Relaxed surfaces of CdZnSi2As4 (I-4)

Miller indices refer to the conventional cell with roughly a = 5.7 Å, c = 10.9 Å. A slab's termination, or an adsorbate's site, needn't be the most stable one. Unless it was free, the lattice is the bulk crystal's, which may come from another functional.

A (110) slab (12 As, 3 Cd, 6 Si and 3 Zn atoms), relaxed in r2SCAN+rVV10 with the first 8 atoms held:
24
Lattice="6.803 0 0 -1.9711 6.5112 0 0 0 24.7288" pbc="T T F"
As 0.157 2.597 11.244
Cd 0 0 11.306
Si 2.416 3.256 11.306
As 2.392 5.608 11.368
As 3.52 2.359 13.181
Si 3.402 0 13.333
Zn -0.986 3.256 13.333
As -0.793 5.714 13.485
As 2.404 5.975 6.882
As -0.236 2.395 7.228
Cd 2.13 3.511 7.604
Si 6.333 0.129 7.746
As -0.822 5.642 9.063
Zn 1.549 6.497 9.19
Si -0.987 3.273 9.273
As 3.607 2.447 9.449
As 2.584 5.826 15.264
Si 0.006 0.017 15.391
As 0.066 2.385 15.408
Cd 2.584 3.21 15.523
Si 5.382 3.37 16.914
Zn 3.12 0.3 16.968
As -1.083 5.682 17.411
As 3.561 2.507 17.941

A (100) slab (16 As, 4 Cd, 8 Si and 4 Zn atoms), relaxed in r2SCAN+rVV10:
32
Lattice="5.7334 0 0 0 10.9262 0 0 0 25.7197" pbc="T T F"
As 4.683 10.304 7.179
As 0.821 1.113 7.317
Si 2.854 0.155 8.602
Si 5.398 2.731 8.743
Cd 3.547 4.563 8.678
Zn 5.379 8.726 8.876
As 1.74 9.397 9.845
As 1.278 4.005 9.98
As 4.341 6.826 10.026
As 4.056 1.42 10.162
Cd 0.072 10.815 11.339
Si 0.066 5.491 11.365
Si 2.926 8.13 11.429
Zn 2.73 2.824 11.576
As 1.439 6.845 12.694
As 4.467 4.073 12.785
As 4.133 9.536 12.935
As 1.427 1.382 13.025
Zn 0.137 8.287 14.144
Si 5.674 2.667 14.291
Si 2.8 0.028 14.355
Cd 2.794 5.352 14.38
As 4.544 6.883 15.558
As 4.259 1.363 15.693
As 1.589 9.468 15.74
As 1.126 3.934 15.875
Zn 3.221 3.263 16.844
Si 3.202 8.194 16.976
Cd 5.053 10.027 17.041
Si 0.013 5.618 17.117
As 2.046 6.576 18.403
As 3.917 4.841 18.54

A (102) slab (24 As, 6 Cd, 12 Si and 6 Zn atoms), relaxed in r2SCAN+rVV10 with the first 16 atoms held:
48
Lattice="5.7334 0 0 0 15.8388 0 0 0 24.4959" pbc="T T F"
As 1.584 3.49 11.145
Si 2.867 1.502 11.229
Si 2.867 5.462 11.229
Zn 2.867 9.422 11.229
As 1.282 11.317 11.233
Cd 2.867 13.381 11.229
As 1.37 15.509 11.165
As 1.497 7.371 11.373
As 4.236 5.514 13.142
As 4.451 9.334 13.123
As 4.149 1.322 13.21
Cd 0 3.387 13.207
Si 0 7.346 13.207
Si 0 11.306 13.207
Zn 0 15.266 13.207
As 4.364 13.215 13.351
As 1.1 3.981 6.944
As 1.64 7.65 6.903
As 1.062 15.407 7.059
As 1.272 11.42 7.278
Cd 2.361 1.749 7.615
Si 2.404 5.612 7.757
Si 2.537 9.569 7.833
Zn 2.45 13.565 7.767
Cd 0.095 7.491 9.132
Si 0.072 15.456 9.147
Zn 0.059 3.5 9.177
As 4.322 9.618 9.248
As 4.445 13.501 9.154
As 4.35 1.51 9.34
As 4.18 5.453 9.27
Si 5.72 11.544 9.26
As 1.394 11.344 15.134
As 1.571 15.151 15.126
Si 2.871 1.256 15.199
Zn 2.869 5.352 15.196
As 1.305 7.232 15.156
As 1.596 3.264 15.315
Si 2.922 13.183 15.275
Cd 3.015 9.273 15.357
Si 5.374 3.324 16.469
Si 5.304 7.26 16.699
Zn 5.258 11.143 16.745
Cd 5.341 14.963 16.819
As 4.146 1.494 17.17
As 4.301 5.235 17.27
As 3.802 12.97 17.406
As 4.37 9.037 17.682

A (101) slab (24 As, 6 Cd, 12 Si and 6 Zn atoms), relaxed in r2SCAN+rVV10 with the first 22 atoms held:
48
Lattice="6.803 0 0 -1.9711 10.399 0 0 0 29.6106" pbc="T T F"
Cd 4.387 1.123 11.602
Cd 0 6.322 11.602
As 3.283 3.383 12.267
As -1.104 8.582 12.267
Zn 0.986 2.703 12.871
Zn 3.402 7.903 12.871
As -0.157 4.745 13.665
As 2.259 9.944 13.665
Si 4.387 4.284 14.14
Si 0 9.483 14.14
As 0.793 1.046 14.693
As 3.209 6.245 14.693
Si 5.373 0.665 15.409
Si 0.986 5.864 15.409
As 4.411 2.762 15.936
As 0.024 7.962 15.936
Cd 1.971 2.245 16.679
Cd 4.387 7.445 16.679
As 0.867 4.505 17.344
As 3.283 9.705 17.344
Zn 5.373 3.826 17.948
Zn 0.986 9.025 17.948
As 1.556 6.643 7.455
Zn 6.275 1.04 8.066
As 2.082 4.281 8.308
Zn -0.689 7.027 8.276
As 4.593 9.005 8.547
Si -0.004 3.197 8.987
Si 2.341 8.217 9.113
As 1.241 10.321 9.406
As 5.469 5.078 9.597
Si 3.258 4.812 10.352
Si -0.899 9.987 10.361
As 0.098 1.721 10.879
As 2.455 6.887 10.999
As 4.131 5.84 18.608
As 1.895 0.709 18.729
Si 6.472 0.123 19.245
Si 1.935 5.416 19.25
As 5.342 2.138 19.761
As 0.607 7.3 19.963
Si 5.03 6.863 20.489
Si 3.172 1.533 20.606
As 2.34 3.896 21.145
As 4.445 9.094 21.142
Cd 1.798 9.375 21.202
Cd -0.424 3.851 21.519
As 4.266 5.313 22.241

A (101) slab (24 As, 6 Cd, 12 Si and 6 Zn atoms), relaxed in r2SCAN+rVV10 with the first 24 atoms held:
48
Lattice="6.803 0 0 -1.9711 10.399 0 0 0 30.2147" pbc="T T F"
Cd 4.387 1.123 11.602
Cd 0 6.322 11.602
As 3.283 3.383 12.267
As -1.104 8.582 12.267
Zn 0.986 2.703 12.871
Zn 3.402 7.903 12.871
As -0.157 4.745 13.665
As 2.259 9.944 13.665
Si 4.387 4.284 14.14
Si 0 9.483 14.14
As 0.793 1.046 14.693
As 3.209 6.245 14.693
Si 5.373 0.665 15.409
Si 0.986 5.864 15.409
As 4.411 2.762 15.936
As 0.024 7.962 15.936
Cd 1.971 2.245 16.679
Cd 4.387 7.445 16.679
As 0.867 4.505 17.344
As 3.283 9.705 17.344
Zn 5.373 3.826 17.948
Zn 0.986 9.025 17.948
As 1.814 0.668 18.742
As 4.23 5.867 18.742
As 1.631 6.652 7.504
Zn -0.573 7.167 8.347
As 2.139 4.327 8.399
As 4.703 9.024 8.43
Si 2.524 8.233 9.117
As 1.341 10.302 9.409
As 5.476 5.149 9.547
Si 0.263 3.53 9.57
Si -0.818 9.875 10.243
Si 3.325 4.851 10.437
As 0.098 1.611 10.822
As 2.445 6.902 11.013
Si 1.972 5.383 19.244
Si 6.399 0.163 19.261
As 5.182 2.145 19.75
As 0.767 7.374 19.859
Si 5.284 7.041 20.547
Si 3.049 1.464 20.585
As 1.946 3.634 20.995
As 4.513 9.212 21.184
Cd 1.865 9.372 21.255
Cd -0.632 3.8 21.5
Zn 3.495 4.959 22.13
As 5.447 6.023 22.695
